Relaxed point defects in Sc3SbTe3 (I4132)

Each is one defect in a periodic cell, named by the atoms that it adds and removes. Nearby atoms may have rearranged, and its site needn't be the most stable one. Unless it was free, the lattice is the bulk crystal's, which may come from another functional.

One Sc vacancy (Sb8Sc23Te24), relaxed in r2SCAN+rVV10:
55
Lattice="0 0 -11.6754 0 11.6754 0 11.6754 0 0" pbc="T T T"
Sc 10.204 1.446 -10.195
Te 7.292 1.467 -10.214
Sc 1.476 4.384 -10.157
Te 4.382 4.377 -10.206
Sc 7.28 4.373 -10.193
Sb 10.214 4.386 -10.222
Te 1.453 7.305 -10.236
Te 7.298 7.297 -10.217
Sc 10.221 7.322 -10.226
Sc 1.459 10.217 -10.215
Te 4.382 10.208 -10.215
Te 10.212 10.217 -10.224
Sb 1.451 1.453 -10.139
Sc 4.37 1.454 -10.13
Te 4.325 1.412 -7.286
Te 10.269 1.471 -7.344
Sc 10.276 4.315 -7.282
Te 1.464 4.391 -7.306
Te 7.318 4.382 -7.294
Sc 1.471 7.246 -7.325
Te 4.381 7.302 -7.296
Sc 7.289 7.305 -7.314
Sb 10.217 7.317 -7.302
Sc 4.39 10.237 -7.311
Te 7.303 10.218 -7.289
Sb 1.468 10.293 -7.304
Sc 10.224 10.302 -7.303
Te 1.455 1.451 -4.365
Sc 4.319 1.475 -4.442
Te 7.276 1.463 -4.375
Te 4.374 4.382 -4.372
Sc 7.297 4.358 -4.399
Te 10.22 4.384 -4.375
Te 1.456 7.328 -4.403
Sc 4.357 7.28 -4.383
Sb 7.298 7.298 -4.379
Sc 10.234 7.306 -4.374
Sb 4.38 10.21 -4.371
Sc 7.314 10.239 -4.384
Te 10.212 10.226 -4.38
Sc 1.443 10.275 -4.372
Sc 1.448 1.431 -1.511
Sc 7.306 1.443 -1.451
Te 10.213 1.461 -1.455
Sc 4.36 4.383 -1.451
Sb 7.296 4.377 -1.459
Sc 10.237 4.373 -1.477
Te 4.379 7.291 -1.462
Te 10.215 7.295 -1.465
Te 1.466 10.196 -1.451
Te 7.296 10.215 -1.459
Sb 4.377 1.455 -1.439
Te 1.463 4.353 -1.428
Sc 7.297 7.311 -1.445
Sc 4.373 10.206 -1.435
